Relaxed structures from a DFT study of the reaction O-Hf(NMe2)3* + H2O → O-Hf(NMe2)2(OH)* + HNMe2 (co-reactant's ligand exchange; following O-H* + Hf(NMe2)4 → O-Hf(NMe2)3* + HNMe2; the grafted Hf is bonded to one O and one OH of the surface) on amorphous InGaZnO4 with 6.9 OH per nm²

They can include metastable forms and reference structures, such as a clean host or a free molecule. Learned potentials proposed many of the starting structures, and made any amorphous part.

A slab (C6Ga12H33HfIn12N3O56Zn12), relaxed in r2SCAN+rVV10 with the first 49 atoms held:
135
Lattice="10.829 0 0 0.3179 10.7511 0 0 0 30" pbc="T T F"
H 6.159 1.301 6.038
H 9.985 6.903 6
O 6.706 1.677 6.732
H 1.831 8.44 6.737
O 10.09 6.826 6.95
O 8.868 9.608 7.05
H 6.772 5.285 7.134
O 2.513 8.651 7.381
H 3.297 10.146 7.561
Zn 3.717 7.121 7.902
Zn 6.086 3.032 8.03
O 6.423 4.947 7.963
O 2.601 5.678 8.016
In 7.698 0.346 8.124
Zn 0.766 6.134 8.088
Ga 9.493 8.29 8.071
O 3.888 10.652 8.162
O 5.386 7.717 8.442
O 4.489 2.702 9.114
O 0.259 7.92 9.051
O 1.716 3.176 9.243
Zn 1.709 9.127 9.236
Ga 4.83 9.322 9.173
O 7.258 2.042 9.269
In 2.622 1.39 9.402
H 9.552 5.044 9.396
O 10.501 5.272 9.447
O 6.345 10.305 9.376
O 8.415 7.617 9.45
In 3.377 4.463 9.578
In 6.727 6.307 9.645
O 9.246 10.389 9.787
O 0.994 0.127 9.881
O 3.435 8.629 10.243
In 5.629 1.426 10.6
O 8.09 4.944 10.619
O 4.987 5.459 10.582
Ga 10.218 0.599 10.681
O 9.913 2.411 10.734
Zn 8.079 2.971 10.749
In 10.23 7.105 10.838
In 7.68 9.351 10.783
In 0.573 3.853 10.89
O 3.678 0.929 11.12
O 2.184 5.177 11.183
Zn 4.381 7.154 11.381
O 6.287 7.765 11.385
O 6.467 2.804 11.964
Zn 2.419 8.977 11.968
O 0.566 8.509 11.875
O 6.584 0.074 11.966
O 1.543 2.366 12.126
O 10.387 5.531 12.207
Zn 5.648 4.563 12.315
Ga 8.667 4.971 12.44
O 9.966 0.344 12.521
O 8.773 8.319 12.452
Ga 2.901 1.187 12.865
O 3.314 7.307 12.905
Ga 7.124 7.543 13.059
Ga 10.291 9.34 13.091
O 8.899 3.308 13.225
O 7.168 5.718 13.22
In 2.299 5.419 13.279
O 3.079 10.094 13.326
In 10.755 2.181 13.458
In 6.573 1.284 13.58
O 4.261 4.605 13.73
O 4.475 1.646 13.833
Zn 4.133 8.599 14.143
O 6.045 8.454 14.223
O 1.631 1.313 14.453
O 0.959 4.045 14.535
Ga 4.72 3.201 14.8
O 1.263 6.566 14.753
O 10.857 9.616 14.822
O 7.525 0.045 14.977
O 6.599 2.925 15.032
Ga 8.399 3.356 15.04
H 1.795 7.285 15.161
Zn 1.945 10.267 15.178
O 9.752 2.117 15.441
Ga 7.11 9.228 15.537
O 9.055 4.944 15.629
H 6.032 6.228 15.598
O 8.457 7.986 15.614
Zn 9.3 0.302 15.724
O 2.903 8.612 15.68
Ga 0.159 5.324 15.754
In 1.56 2.565 16.083
O 3.684 3.004 16.338
Zn 10.351 8.41 16.255
O 6.408 6.264 16.485
H 3.291 8.393 16.547
Ga 8.433 6.404 16.622
H 4.033 2.206 16.834
O 10.386 6.667 16.932
O 1.535 0.643 17.03
H 2.529 6.051 17.009
H 4.16 5.374 17.078
O 6.165 9.303 17.093
O 0.685 4.098 17.21
H 4.792 0.028 17.409
O 10.103 10.086 17.356
H 0.745 0.375 17.525
H 3.29 0.462 17.593
O 4.213 0.776 17.657
C 3.407 5.908 17.655
H 1.162 4.525 17.927
N 3.91 7.175 18.141
Hf 5.917 7.673 18.103
H 9.457 10.074 18.067
H 6.839 4.649 18.349
H 1.977 8.022 18.359
H 3.107 5.245 18.487
N 7.845 6.508 18.514
C 2.9 7.856 18.938
C 7.551 5.149 19.009
H 8.462 4.539 19.059
H 9.016 8.167 19.089
H 3.268 8.822 19.286
H 9.75 6.606 19.444
C 8.801 7.149 19.423
H 6.816 10.351 19.466
H 2.614 7.261 19.82
H 7.127 5.191 20.02
N 5.974 8.502 19.975
H 8.386 7.206 20.434
C 6.549 9.774 20.353
H 5.08 6.806 20.841
H 5.835 10.376 20.934
H 7.449 9.652 20.977
C 5.548 7.752 21.136
H 4.806 8.311 21.726
H 6.383 7.515 21.815

A slab (C6Ga12H33HfIn12N3O56Zn12), relaxed in r2SCAN+rVV10 with the first 49 atoms held:
135
Lattice="10.829 0 0 0.3179 10.7511 0 0 0 30" pbc="T T F"
H 6.159 1.301 6.038
H 9.985 6.903 6
O 6.706 1.677 6.732
H 1.831 8.44 6.737
O 10.09 6.826 6.95
O 8.868 9.608 7.05
H 6.772 5.285 7.134
O 2.513 8.651 7.381
H 3.297 10.146 7.561
Zn 3.717 7.121 7.902
Zn 6.086 3.032 8.03
O 6.423 4.947 7.963
O 2.601 5.678 8.016
In 7.698 0.346 8.124
Zn 0.766 6.134 8.088
Ga 9.493 8.29 8.071
O 3.888 10.652 8.162
O 5.386 7.717 8.442
O 4.489 2.702 9.114
O 0.259 7.92 9.051
O 1.716 3.176 9.243
Zn 1.709 9.127 9.236
Ga 4.83 9.322 9.173
O 7.258 2.042 9.269
In 2.622 1.39 9.402
H 9.552 5.044 9.396
O 10.501 5.272 9.447
O 6.345 10.305 9.376
O 8.415 7.617 9.45
In 3.377 4.463 9.578
In 6.727 6.307 9.645
O 9.246 10.389 9.787
O 0.994 0.127 9.881
O 3.435 8.629 10.243
In 5.629 1.426 10.6
O 8.09 4.944 10.619
O 4.987 5.459 10.582
Ga 10.218 0.599 10.681
O 9.913 2.411 10.734
Zn 8.079 2.971 10.749
In 10.23 7.105 10.838
In 7.68 9.351 10.783
In 0.573 3.853 10.89
O 3.678 0.929 11.12
O 2.184 5.177 11.183
Zn 4.381 7.154 11.381
O 6.287 7.765 11.385
O 6.467 2.804 11.964
Zn 2.419 8.977 11.968
O 0.571 8.486 11.896
O 6.592 0.077 11.974
O 1.533 2.369 12.12
O 10.4 5.556 12.229
Zn 5.677 4.56 12.279
Ga 8.677 4.982 12.438
O 8.772 8.323 12.417
O 9.959 0.345 12.515
Ga 2.882 1.198 12.848
O 3.285 7.304 12.901
Ga 7.135 7.566 13.089
Ga 10.273 9.341 13.069
O 8.909 3.316 13.196
O 7.178 5.726 13.227
In 2.312 5.406 13.282
O 3.06 10.129 13.279
In 10.745 2.176 13.46
In 6.505 1.185 13.64
O 4.32 4.657 13.722
O 4.431 1.652 13.867
Zn 4.082 8.649 14.131
O 5.978 8.47 14.176
O 1.637 1.339 14.45
O 0.937 4.032 14.508
Ga 4.741 3.213 14.773
O 10.784 9.622 14.809
O 6.6 2.876 15.002
Ga 8.395 3.32 15.003
H 6.406 5.664 15.145
O 1.667 6.424 15.123
Zn 1.848 10.325 15.184
O 7.618 10.709 15.172
O 9.679 2.023 15.398
O 8.412 7.878 15.371
H 4.296 5.812 15.511
H 2.309 8.012 15.536
O 9.151 4.834 15.645
Ga 6.985 9.045 15.639
Zn 9.131 0.247 15.733
H 2.436 6.247 15.736
O 2.889 8.785 15.69
Ga 0.213 5.292 15.783
In 1.572 2.549 16.099
O 6.559 5.765 16.097
Zn 10.277 8.39 16.198
O 3.621 3.254 16.266
O 3.951 5.984 16.402
Ga 8.419 6.353 16.471
H 3.606 4.192 16.575
O 10.338 6.661 16.866
O 1.402 0.685 17.037
O 6.106 8.584 17.139
O 0.947 4.208 17.225
H 3.477 8.551 17.323
O 9.98 10.011 17.34
H 0.575 0.458 17.488
Hf 5.445 6.784 17.625
H 0.385 4.157 18.003
H 2.208 6.701 18.113
H 9.356 9.922 18.064
H 5.096 4.055 18.196
H 7.604 4.329 18.291
N 7.681 6.443 18.277
N 3.675 8.209 18.279
C 2.429 7.572 18.728
H 1.586 8.272 18.66
H 7.921 8.476 18.726
H 4.88 9.867 18.712
C 7.973 5.152 18.909
H 3.147 10.129 19.013
H 9.056 5.02 19.052
C 8.189 7.506 19.147
C 3.967 9.407 19.084
C 4.84 4.37 19.215
H 9.278 7.441 19.269
H 3.807 4.032 19.402
N 4.984 5.801 19.383
H 2.532 7.247 19.764
H 5.498 3.799 19.89
H 7.49 5.085 19.889
H 7.729 7.431 20.141
H 4.099 9.128 20.131
C 4.826 6.183 20.759
H 4.927 7.264 20.879
H 3.842 5.892 21.164
H 5.58 5.709 21.412

A slab (C6Ga12H33HfIn12N3O56Zn12), relaxed in r2SCAN+rVV10 with the first 49 atoms held:
135
Lattice="10.829 0 0 0.3179 10.7511 0 0 0 30" pbc="T T F"
H 6.159 1.301 6.038
H 9.985 6.903 6
O 6.706 1.677 6.732
H 1.831 8.44 6.737
O 10.09 6.826 6.95
O 8.868 9.608 7.05
H 6.772 5.285 7.134
O 2.513 8.651 7.381
H 3.297 10.146 7.561
Zn 3.717 7.121 7.902
Zn 6.086 3.032 8.03
O 6.423 4.947 7.963
O 2.601 5.678 8.016
In 7.698 0.346 8.124
Zn 0.766 6.134 8.088
Ga 9.493 8.29 8.071
O 3.888 10.652 8.162
O 5.386 7.717 8.442
O 4.489 2.702 9.114
O 0.259 7.92 9.051
O 1.716 3.176 9.243
Zn 1.709 9.127 9.236
Ga 4.83 9.322 9.173
O 7.258 2.042 9.269
In 2.622 1.39 9.402
H 9.552 5.044 9.396
O 10.501 5.272 9.447
O 6.345 10.305 9.376
O 8.415 7.617 9.45
In 3.377 4.463 9.578
In 6.727 6.307 9.645
O 9.246 10.389 9.787
O 0.994 0.127 9.881
O 3.435 8.629 10.243
In 5.629 1.426 10.6
O 8.09 4.944 10.619
O 4.987 5.459 10.582
Ga 10.218 0.599 10.681
O 9.913 2.411 10.734
Zn 8.079 2.971 10.749
In 10.23 7.105 10.838
In 7.68 9.351 10.783
In 0.573 3.853 10.89
O 3.678 0.929 11.12
O 2.184 5.177 11.183
Zn 4.381 7.154 11.381
O 6.287 7.765 11.385
O 6.467 2.804 11.964
Zn 2.419 8.977 11.968
O 0.579 8.494 11.874
O 6.597 0.077 11.982
O 1.535 2.382 12.127
O 10.406 5.542 12.206
Zn 5.65 4.544 12.319
Ga 8.686 4.974 12.429
O 8.788 8.318 12.422
O 9.988 0.343 12.526
Ga 2.888 1.218 12.856
O 3.314 7.317 12.927
Ga 7.15 7.549 13.055
Ga 10.304 9.338 13.074
O 8.943 3.327 13.204
O 7.194 5.719 13.244
In 2.276 5.414 13.267
O 3.043 10.126 13.307
In 10.781 2.189 13.508
In 6.516 1.224 13.63
O 4.448 1.699 13.819
O 4.321 4.707 13.792
O 6.032 8.488 14.142
Zn 4.151 8.711 14.07
O 1.662 1.348 14.457
O 1.04 4.06 14.539
O 1.231 6.582 14.762
O 10.828 9.596 14.821
Ga 4.706 3.211 14.866
O 6.616 2.905 14.968
Ga 8.409 3.328 15.003
H 6.583 5.593 15.108
H 4.257 5.794 15.112
H 1.64 7.375 15.139
Zn 1.873 10.321 15.193
O 7.64 10.735 15.177
O 9.667 2.02 15.392
O 8.451 7.891 15.451
Ga 7.03 9.067 15.595
Zn 9.171 0.243 15.729
O 9.181 4.831 15.68
O 2.968 8.714 15.719
Ga 0.233 5.283 15.794
H 3.458 7.045 15.814
O 4.091 6.302 15.963
In 1.824 2.575 16.119
O 6.649 5.679 16.076
Zn 10.311 8.379 16.234
O 3.735 3.229 16.364
Ga 8.477 6.355 16.526
H 3.408 8.9 16.561
O 1.525 0.644 17.003
O 10.364 6.648 16.954
O 6.037 8.529 17.016
O 0.902 4.143 17.227
H 6.505 3.346 17.346
O 10.039 10.027 17.341
H 0.706 0.446 17.478
Hf 5.537 6.731 17.52
H 4.329 4.253 17.728
H 0.23 3.992 17.897
H 2.476 5.933 18.081
H 1.862 7.588 18.105
H 9.428 9.956 18.078
H 5.334 2.372 18.236
C 5.943 3.28 18.276
N 5.07 4.466 18.429
N 7.677 6.589 18.371
H 8.073 4.517 18.538
C 2.552 6.888 18.604
N 3.909 7.393 18.611
H 7.744 8.684 18.588
H 3.266 9.407 18.849
H 6.622 3.212 19.124
C 8.195 5.43 19.117
C 8.136 7.794 19.081
H 9.233 7.83 19.113
H 4.963 9.107 19.25
H 9.265 5.564 19.319
C 3.961 8.677 19.296
H 2.157 6.745 19.623
C 4.455 4.403 19.767
H 3.961 3.438 19.925
H 3.735 5.204 19.894
H 7.679 5.304 20.076
H 7.769 7.789 20.115
H 3.681 8.574 20.355
H 5.233 4.516 20.525

A slab (C6Ga12H33HfIn12N3O56Zn12), relaxed in r2SCAN+rVV10 with the first 49 atoms held:
135
Lattice="10.829 0 0 0.3179 10.7511 0 0 0 30" pbc="T T F"
H 6.159 1.301 6.038
H 9.985 6.903 6
O 6.706 1.677 6.732
H 1.832 8.44 6.737
O 10.09 6.826 6.95
O 8.868 9.608 7.05
H 6.772 5.285 7.134
O 2.513 8.651 7.381
H 3.297 10.146 7.561
Zn 3.717 7.121 7.902
Zn 6.086 3.032 8.03
O 6.423 4.947 7.963
O 2.601 5.678 8.016
In 7.698 0.346 8.124
Zn 0.766 6.134 8.088
Ga 9.493 8.29 8.071
O 3.888 10.652 8.162
O 5.386 7.717 8.442
O 4.489 2.702 9.114
O 0.259 7.92 9.051
O 1.716 3.176 9.243
Zn 1.709 9.127 9.236
Ga 4.83 9.322 9.173
O 7.258 2.042 9.269
In 2.622 1.39 9.402
H 9.552 5.044 9.396
O 10.501 5.272 9.447
O 8.415 7.617 9.45
O 6.345 10.305 9.376
In 3.377 4.463 9.578
In 6.727 6.307 9.645
O 9.246 10.39 9.787
O 0.994 0.127 9.881
O 3.435 8.628 10.243
In 5.629 1.426 10.6
O 8.09 4.944 10.619
O 4.987 5.459 10.582
Ga 10.218 0.599 10.681
O 9.913 2.411 10.734
Zn 8.079 2.971 10.749
In 10.23 7.105 10.838
In 7.68 9.351 10.783
In 0.573 3.853 10.89
O 3.678 0.929 11.12
O 2.184 5.177 11.183
Zn 4.381 7.154 11.381
O 6.286 7.765 11.385
O 6.467 2.804 11.964
Zn 2.419 8.978 11.968
O 0.566 8.509 11.875
O 6.584 0.074 11.966
O 1.542 2.366 12.126
O 10.387 5.533 12.206
Zn 5.649 4.563 12.316
Ga 8.667 4.972 12.44
O 9.967 0.345 12.522
O 8.773 8.319 12.453
Ga 2.901 1.186 12.865
O 3.314 7.307 12.905
Ga 7.123 7.543 13.059
Ga 10.292 9.34 13.091
O 8.899 3.309 13.224
O 7.168 5.718 13.22
In 2.301 5.419 13.279
O 3.08 10.094 13.327
In 10.755 2.181 13.458
In 6.571 1.283 13.58
O 4.261 4.605 13.729
O 4.475 1.647 13.833
Zn 4.132 8.597 14.144
O 6.045 8.454 14.222
O 1.632 1.313 14.452
O 0.957 4.044 14.534
Ga 4.721 3.201 14.801
O 1.27 6.562 14.76
O 10.857 9.615 14.822
O 7.524 0.045 14.976
O 6.599 2.924 15.032
Ga 8.399 3.356 15.038
H 1.799 7.285 15.166
Zn 1.945 10.267 15.179
O 9.751 2.116 15.44
Ga 7.108 9.228 15.536
O 9.054 4.943 15.63
H 6.027 6.224 15.601
O 8.457 7.988 15.616
Zn 9.298 0.302 15.722
O 2.904 8.611 15.681
Ga 0.16 5.324 15.755
In 1.562 2.565 16.083
O 3.684 3.006 16.338
Zn 10.348 8.411 16.257
O 6.406 6.265 16.487
H 3.292 8.393 16.548
Ga 8.431 6.403 16.622
H 4.034 2.209 16.837
O 10.384 6.667 16.932
O 1.535 0.643 17.029
H 2.54 6.048 17.021
H 4.161 5.353 17.142
O 6.161 9.306 17.09
O 0.683 4.096 17.208
H 4.79 0.03 17.411
O 10.104 10.09 17.355
H 0.742 0.375 17.52
H 3.288 0.465 17.597
O 4.211 0.779 17.662
C 3.402 5.91 17.69
H 1.153 4.52 17.932
Hf 5.917 7.678 18.104
H 9.463 10.084 18.071
N 3.911 7.183 18.156
H 1.983 8.051 18.349
H 6.834 4.657 18.36
H 3.075 5.273 18.531
N 7.846 6.513 18.514
C 2.903 7.889 18.934
C 7.55 5.157 19.016
H 8.458 4.543 19.064
H 9.019 8.172 19.082
H 3.28 8.858 19.264
H 9.755 6.612 19.436
C 8.806 7.156 19.418
H 6.842 10.355 19.436
H 2.609 7.316 19.828
H 7.13 5.204 20.029
N 5.985 8.52 19.971
C 6.585 9.786 20.331
H 8.395 7.213 20.431
H 5.089 6.84 20.864
H 7.496 9.655 20.938
H 5.891 10.402 20.924
C 5.568 7.784 21.144
H 4.839 8.355 21.739
H 6.41 7.547 21.814

A slab (C6Ga12H31HfIn12N3O55Zn12), relaxed in r2SCAN+rVV10 with the first 49 atoms held:
132
Lattice="10.829 0 0 0.3179 10.7511 0 0 0 30" pbc="T T F"
H 6.159 1.301 6.038
H 9.985 6.903 6
O 6.706 1.677 6.732
H 1.831 8.44 6.737
O 10.09 6.826 6.95
O 8.868 9.608 7.05
H 6.772 5.285 7.134
O 2.513 8.651 7.381
H 3.297 10.146 7.561
Zn 3.717 7.121 7.902
Zn 6.086 3.032 8.03
O 6.423 4.947 7.963
O 2.601 5.678 8.016
In 7.698 0.346 8.124
Zn 0.766 6.134 8.088
Ga 9.493 8.29 8.071
O 3.888 10.652 8.162
O 5.386 7.717 8.442
O 4.489 2.702 9.114
O 0.259 7.92 9.051
O 1.716 3.176 9.243
Zn 1.709 9.127 9.236
Ga 4.83 9.322 9.173
O 7.258 2.042 9.269
In 2.622 1.39 9.402
H 9.552 5.044 9.396
O 10.501 5.272 9.447
O 6.345 10.305 9.376
O 8.415 7.617 9.45
In 3.377 4.463 9.578
In 6.727 6.307 9.645
O 9.246 10.389 9.787
O 0.994 0.127 9.881
O 3.435 8.629 10.243
In 5.629 1.426 10.6
O 8.09 4.944 10.619
O 4.987 5.459 10.582
Ga 10.218 0.599 10.681
O 9.913 2.411 10.734
Zn 8.079 2.971 10.749
In 10.23 7.105 10.838
In 7.68 9.351 10.783
In 0.573 3.853 10.89
O 3.678 0.929 11.12
O 2.184 5.177 11.183
Zn 4.381 7.154 11.381
O 6.287 7.765 11.385
O 6.467 2.804 11.964
Zn 2.419 8.977 11.968
O 0.566 8.51 11.87
O 6.567 0.069 11.965
O 1.545 2.367 12.122
O 10.387 5.53 12.207
Zn 5.662 4.573 12.305
Ga 8.667 4.972 12.439
O 8.773 8.322 12.434
O 9.963 0.346 12.518
Ga 2.894 1.183 12.865
O 3.314 7.31 12.904
Ga 7.132 7.55 13.08
Ga 10.286 9.34 13.082
O 8.897 3.305 13.226
O 7.173 5.719 13.221
In 2.308 5.418 13.274
O 3.078 10.097 13.318
In 10.753 2.179 13.439
In 6.547 1.271 13.582
O 4.276 4.619 13.71
O 4.452 1.647 13.866
Zn 4.123 8.611 14.142
O 6.031 8.452 14.248
O 1.63 1.306 14.449
O 0.939 4.046 14.525
O 1.278 6.574 14.745
Ga 4.713 3.211 14.789
O 10.851 9.614 14.812
O 7.541 0.022 14.931
O 6.587 2.913 15.04
Ga 8.389 3.336 15.033
H 1.815 7.285 15.163
Zn 1.933 10.265 15.206
O 8.451 7.883 15.434
O 9.764 2.113 15.451
Ga 7.158 9.202 15.529
H 5.994 6.298 15.63
Zn 9.301 0.298 15.709
O 9.059 4.887 15.68
Ga 0.173 5.337 15.73
O 2.905 8.628 15.684
In 1.437 2.518 16.091
Zn 10.308 8.388 16.197
O 3.577 3.107 16.277
O 6.379 6.249 16.514
Ga 8.413 6.387 16.575
H 3.314 8.45 16.556
H 3.863 5.788 16.689
H 3.645 3.857 16.88
O 10.362 6.662 16.902
O 1.364 0.628 17.01
O 0.886 4.21 17.186
H 2.281 6.367 17.226
O 6.488 9.252 17.212
O 9.89 10.007 17.337
H 0.605 0.371 17.551
C 3.304 6.154 17.556
H 9.098 9.941 17.88
H 0.364 4.231 17.992
N 3.933 7.34 18.097
Hf 5.996 7.671 18.16
H 6.878 4.594 18.289
H 3.213 5.342 18.303
N 7.89 6.445 18.496
H 2.078 8.283 18.505
C 7.606 5.072 18.948
H 8.516 4.455 18.952
C 3.013 8.006 19.015
H 9.085 8.078 19.105
H 9.817 6.505 19.385
C 8.869 7.051 19.405
H 3.463 8.913 19.418
H 6.936 10.214 19.742
H 2.736 7.356 19.859
H 7.214 5.076 19.972
N 6.064 8.345 20.092
H 8.475 7.068 20.426
C 6.658 9.57 20.578
H 5.15 6.587 20.795
C 5.624 7.499 21.177
H 7.559 9.382 21.185
H 5.956 10.13 21.214
H 6.453 7.192 21.837
H 4.881 8.005 21.812

A slab (C6Ga12H31HfIn12N3O55Zn12), relaxed in r2SCAN+rVV10 with the first 49 atoms held:
132
Lattice="10.829 0 0 0.3179 10.7511 0 0 0 30" pbc="T T F"
H 6.159 1.301 6.038
H 9.985 6.903 6
O 6.706 1.677 6.732
H 1.832 8.44 6.737
O 10.09 6.826 6.95
O 8.868 9.608 7.05
H 6.772 5.285 7.134
O 2.513 8.651 7.381
H 3.297 10.146 7.561
Zn 3.717 7.121 7.902
Zn 6.086 3.032 8.03
O 6.423 4.947 7.963
O 2.601 5.678 8.016
In 7.698 0.346 8.124
Zn 0.766 6.134 8.088
Ga 9.493 8.29 8.071
O 3.888 10.652 8.162
O 5.386 7.717 8.442
O 4.489 2.702 9.114
O 0.259 7.92 9.051
O 1.716 3.176 9.243
Zn 1.709 9.127 9.236
Ga 4.83 9.322 9.173
O 7.258 2.042 9.269
In 2.622 1.39 9.402
H 9.552 5.044 9.396
O 10.501 5.272 9.447
O 8.415 7.617 9.45
O 6.345 10.305 9.376
In 3.377 4.463 9.578
In 6.727 6.307 9.645
O 9.246 10.39 9.787
O 0.994 0.127 9.881
O 3.435 8.628 10.243
In 5.629 1.426 10.6
O 8.09 4.944 10.619
O 4.987 5.459 10.582
Ga 10.218 0.599 10.681
O 9.913 2.411 10.734
Zn 8.079 2.971 10.749
In 10.23 7.105 10.838
In 7.68 9.351 10.783
In 0.573 3.853 10.89
O 3.678 0.929 11.12
O 2.184 5.177 11.183
Zn 4.381 7.154 11.381
O 6.286 7.765 11.385
O 6.467 2.804 11.964
Zn 2.419 8.978 11.968
O 0.562 8.504 11.882
O 6.578 0.07 11.981
O 1.53 2.362 12.125
O 10.405 5.544 12.212
Zn 5.685 4.578 12.29
Ga 8.679 4.994 12.43
O 8.755 8.327 12.431
O 9.955 0.344 12.516
Ga 2.878 1.194 12.851
O 3.297 7.321 12.896
Ga 7.113 7.558 13.118
Ga 10.263 9.336 13.068
O 8.918 3.307 13.161
O 7.179 5.72 13.217
In 2.295 5.448 13.262
O 3.041 10.128 13.296
In 10.747 2.161 13.454
In 6.488 1.211 13.625
O 4.29 4.676 13.705
O 4.422 1.672 13.872
O 5.94 8.443 14.241
Zn 4.033 8.633 14.179
O 1.634 1.341 14.469
O 0.981 4.058 14.523
Ga 4.723 3.248 14.758
O 1.301 6.606 14.778
O 10.741 9.653 14.816
Ga 8.387 3.338 14.949
O 6.589 2.923 15.001
O 7.615 10.728 15.143
H 1.825 7.346 15.192
Zn 1.84 10.314 15.192
O 8.35 7.82 15.3
O 9.667 2.066 15.401
O 9.132 4.903 15.508
H 4.591 5.883 15.46
Ga 7.002 9.075 15.637
Zn 9.127 0.287 15.729
Ga 0.227 5.361 15.711
O 2.757 8.686 15.653
In 1.563 2.599 16.091
Zn 10.304 8.415 16.196
O 3.64 3.245 16.285
O 4.599 5.872 16.43
Ga 8.508 6.375 16.422
H 3.696 4.157 16.632
H 3.146 8.628 16.627
O 10.311 6.685 16.9
O 1.277 0.748 17.02
H 6.653 4.118 17.237
O 0.978 4.319 17.171
O 6.361 8.652 17.273
O 9.804 9.976 17.336
H 0.484 0.566 17.54
Hf 5.265 7.124 17.811
N 7.383 5.989 17.915
H 0.529 4.384 18.018
H 9.074 9.856 17.951
H 8.181 4.012 18.144
C 7.216 4.534 18.075
H 2.203 6.838 18.118
N 3.593 8.426 18.078
H 4.689 10.205 18.279
H 1.495 8.433 18.389
H 2.945 10.395 18.519
C 2.379 7.808 18.594
C 3.799 9.733 18.698
H 6.661 4.333 18.996
H 4.123 4.609 19.01
H 8.173 7.6 19.04
C 8.094 6.512 19.104
H 9.107 6.103 19.189
N 5.01 6.383 19.719
H 2.424 7.652 19.682
H 3.936 9.646 19.787
C 4.289 5.151 19.948
H 7.525 6.253 19.999
H 3.3 5.328 20.402
H 4.832 4.469 20.622
H 5.727 8.065 20.749
C 5.208 7.121 20.943
H 4.254 7.368 21.437
H 5.809 6.56 21.677

A slab (C4Ga12H26HfIn12N2O56Zn12), relaxed in r2SCAN+rVV10 with the first 49 atoms held:
125
Lattice="10.829 0 0 0.3179 10.7511 0 0 0 30" pbc="T T F"
H 6.159 1.301 6.038
H 9.985 6.903 6
O 6.706 1.677 6.732
H 1.831 8.44 6.737
O 10.09 6.826 6.95
O 8.868 9.608 7.05
H 6.772 5.285 7.134
O 2.513 8.651 7.381
H 3.297 10.146 7.561
Zn 3.717 7.121 7.902
Zn 6.086 3.032 8.03
O 6.423 4.947 7.963
O 2.601 5.678 8.016
In 7.698 0.346 8.124
Zn 0.766 6.134 8.088
Ga 9.493 8.29 8.071
O 3.888 10.652 8.162
O 5.386 7.717 8.442
O 4.489 2.702 9.114
O 0.259 7.92 9.051
O 1.716 3.176 9.243
Zn 1.709 9.127 9.236
Ga 4.83 9.322 9.173
O 7.258 2.042 9.269
In 2.622 1.39 9.402
H 9.552 5.044 9.396
O 10.501 5.272 9.447
O 6.345 10.305 9.376
O 8.415 7.617 9.45
In 3.377 4.463 9.578
In 6.727 6.307 9.645
O 9.246 10.389 9.787
O 0.994 0.127 9.881
O 3.435 8.629 10.243
In 5.629 1.426 10.6
O 8.09 4.944 10.619
O 4.987 5.459 10.582
Ga 10.218 0.599 10.681
O 9.913 2.411 10.734
Zn 8.079 2.971 10.749
In 10.23 7.105 10.838
In 7.68 9.351 10.783
In 0.573 3.853 10.89
O 3.678 0.929 11.12
O 2.184 5.177 11.183
Zn 4.381 7.154 11.381
O 6.287 7.765 11.385
O 6.467 2.804 11.964
Zn 2.419 8.977 11.968
O 0.564 8.504 11.879
O 6.591 0.075 11.98
O 1.527 2.359 12.123
O 10.398 5.551 12.215
Zn 5.669 4.555 12.262
Ga 8.679 4.987 12.433
O 9.97 0.341 12.524
O 8.766 8.326 12.454
Ga 2.88 1.196 12.862
O 3.299 7.321 12.904
Ga 7.114 7.56 13.064
Ga 10.29 9.338 13.087
O 8.924 3.321 13.187
O 7.182 5.73 13.228
In 2.319 5.43 13.288
O 3.025 10.116 13.321
In 10.755 2.176 13.477
In 6.494 1.211 13.632
O 4.294 4.629 13.649
O 4.425 1.662 13.883
O 5.977 8.481 14.151
Zn 4.064 8.625 14.158
O 1.641 1.352 14.468
O 0.987 4.062 14.541
Ga 4.74 3.254 14.763
O 1.317 6.593 14.821
O 10.775 9.613 14.842
O 6.6 2.908 14.983
Ga 8.392 3.332 14.983
H 6.292 5.691 15.139
O 7.281 0 15.191
Zn 1.844 10.324 15.203
H 1.852 7.265 15.287
O 9.661 2.035 15.396
O 9.142 4.862 15.612
O 8.35 7.948 15.597
Ga 6.92 9.11 15.617
Zn 9.133 0.255 15.738
Ga 0.206 5.345 15.761
O 2.907 8.754 15.762
In 1.663 2.605 16.097
O 6.493 5.791 16.081
O 3.692 3.301 16.291
Zn 10.25 8.401 16.271
Ga 8.394 6.316 16.504
H 3.712 4.245 16.634
H 3.41 8.955 16.561
O 10.298 6.65 16.937
O 1.466 0.728 17.033
O 3.857 5.831 17.017
O 5.787 8.704 17.003
O 1.006 4.29 17.203
H 2.98 6.047 17.348
O 9.999 10.061 17.368
H 0.655 0.521 17.517
Hf 5.488 6.906 17.602
H 0.491 4.286 18.014
H 7.15 4.256 18.138
H 9.386 10.014 18.105
N 7.557 6.325 18.302
C 7.584 4.961 18.852
H 8.048 8.282 18.886
H 8.611 4.64 19.07
C 8.154 7.26 19.259
H 9.221 7.052 19.401
N 4.793 7.185 19.512
H 5.328 9.212 19.629
H 4.108 5.211 19.747
H 7.013 4.911 19.788
H 7.64 7.199 20.223
C 4.886 8.43 20.249
C 4.188 6.143 20.313
H 3.172 6.423 20.636
H 3.892 8.777 20.568
H 4.766 5.935 21.227
H 5.497 8.326 21.16
